Relaxed structures: Fm-3m Na2S(111) on R-3m Bi2Se3(0001)

3 cells of Na2S(111) on 4 of Bi2Se3(0001), with [11-2] along [1-210]; the film is strained by +4.6% and +4.6% in the plane and −2.6% along its normal. The learned potential PET-MAD placed the film on the substrate, for up to three pairs of terminations. DFT then relaxed up to 6 Å on each side of the interface, with the rest of the substrate held and the rest of the film rigid, and the same atoms of each slab alone.

The interface (24 Bi, 30 Na, 15 S and 36 Se atoms), relaxed in r2SCAN+rVV10:
105
Lattice="8.2951 0 0 -4.1476 7.1838 0 0 0 60.48" pbc="T T F"
Se 0.008 0.007 7.613
Se 4.156 0.007 7.613
Se -2.066 3.599 7.613
Se 2.082 3.599 7.613
Bi 2.08 1.204 9.151
Bi 6.228 1.204 9.151
Bi 0.006 4.795 9.151
Bi 4.154 4.795 9.151
Se 0.005 2.398 11.088
Se 4.153 2.398 11.088
Se -2.069 5.99 11.088
Se 2.079 5.99 11.088
Bi 0 0 13.007
Bi 4.148 0 13.007
Bi -2.074 3.592 13.007
Bi 2.074 3.592 13.007
Se 2.074 1.197 14.566
Se 6.221 1.197 14.566
Se 0 4.789 14.566
Se 4.148 4.789 14.566
Se 0 2.395 17.312
Se 4.148 2.395 17.312
Se -2.074 5.986 17.312
Se 2.074 5.986 17.312
Bi 0 0 18.871
Bi 4.148 0 18.871
Bi -2.074 3.592 18.871
Bi 2.074 3.592 18.871
Se 2.074 1.197 20.806
Se 6.221 1.197 20.806
Se 0 4.789 20.806
Se 4.148 4.789 20.806
Bi 0 2.395 22.742
Bi 4.148 2.395 22.742
Bi -2.074 5.986 22.742
Bi 2.074 5.986 22.742
Se 0 0 24.301
Se 4.148 0 24.301
Se -2.074 3.592 24.301
Se 2.074 3.592 24.301
Se 2.074 1.197 27.047
Se 6.221 1.197 27.047
Se 0 4.789 27.047
Se 4.148 4.789 27.047
Bi 0 2.395 28.606
Bi 4.148 2.395 28.606
Bi -2.074 5.986 28.606
Bi 2.074 5.986 28.606
Se 0.002 0.008 30.547
Se 4.142 0.001 30.538
Se 6.197 3.592 30.545
Se 2.068 3.601 30.551
Bi 2.044 1.186 32.492
Bi 6.197 1.195 32.473
Bi 0.01 4.835 32.48
Bi 4.152 4.763 32.452
Se -0.019 2.411 33.993
Se 4.138 2.396 34.055
Se -2.087 5.994 34.067
Se 2.059 5.99 34.061
Na 4.436 4.166 36.686
Na 0.242 6.543 36.655
Na 0.279 1.735 36.844
S 3.034 1.749 37.533
S -1.113 4.149 37.525
S 3.041 6.543 37.535
Na 5.775 1.752 38.411
Na 1.66 4.174 38.408
Na -2.475 6.519 38.423
Na 3.03 1.756 40.316
Na -1.111 4.145 40.31
Na 3.035 6.548 40.318
S 5.799 1.755 41.187
S 1.651 4.151 41.186
S -2.496 6.545 41.191
Na 0.269 1.756 42.063
Na 4.417 4.15 42.063
Na 0.269 6.545 42.063
Na 5.799 1.755 43.953
Na 1.651 4.15 43.953
Na -2.496 6.544 43.953
S 0.27 1.756 44.829
S 4.418 4.151 44.829
S 0.27 6.546 44.829
Na 3.034 1.756 45.705
Na -1.113 4.15 45.705
Na 3.034 6.545 45.705
Na 0.269 1.755 47.595
Na 4.416 4.15 47.595
Na 0.269 6.544 47.595
S 3.035 1.756 48.471
S -1.113 4.151 48.471
S 3.035 6.546 48.471
Na 5.795 1.754 49.343
Na 1.648 4.148 49.343
Na -2.5 6.543 49.343
Na 3.037 1.757 51.216
Na -1.11 4.152 51.216
Na 3.037 6.546 51.216
S 5.803 1.757 52.124
S 1.655 4.152 52.124
S -2.492 6.546 52.124
Na 0.271 1.756 52.869
Na 4.418 4.151 52.869
Na 0.271 6.545 52.869

The strained slab of Fm-3m Na2S(111) alone (30 Na and 15 S atoms), relaxed in r2SCAN+rVV10:
45
Lattice="8.2951 0 0 -4.1476 7.1838 0 0 0 30.24" pbc="T T F"
Na 0.264 1.757 7.088
Na 4.412 4.152 7.088
Na 0.264 6.546 7.088
S 3.031 1.755 7.83
S -1.116 4.15 7.83
S 3.031 6.545 7.83
Na 5.796 1.755 8.743
Na 1.649 4.15 8.743
Na -2.499 6.544 8.743
Na 3.028 1.756 10.611
Na -1.119 4.151 10.611
Na 3.028 6.545 10.611
S 5.794 1.757 11.487
S 1.646 4.152 11.487
S -2.502 6.546 11.487
Na 0.264 1.757 12.346
Na 4.412 4.151 12.346
Na 0.264 6.546 12.346
Na 5.794 1.756 14.237
Na 1.646 4.151 14.237
Na -2.501 6.545 14.237
S 0.265 1.757 15.113
S 4.413 4.152 15.113
S 0.265 6.547 15.113
Na 3.029 1.757 15.988
Na -1.118 4.151 15.988
Na 3.029 6.546 15.988
Na 0.264 1.756 17.878
Na 4.411 4.151 17.878
Na 0.264 6.545 17.878
S 3.03 1.757 18.754
S -1.117 4.152 18.754
S 3.03 6.547 18.754
Na 5.791 1.755 19.626
Na 1.643 4.149 19.626
Na -2.505 6.544 19.626
Na 3.032 1.758 21.499
Na -1.115 4.153 21.499
Na 3.032 6.547 21.499
S 5.798 1.758 22.408
S 1.65 4.153 22.408
S -2.497 6.547 22.408
Na 0.266 1.757 23.152
Na 4.413 4.152 23.152
Na 0.266 6.546 23.152
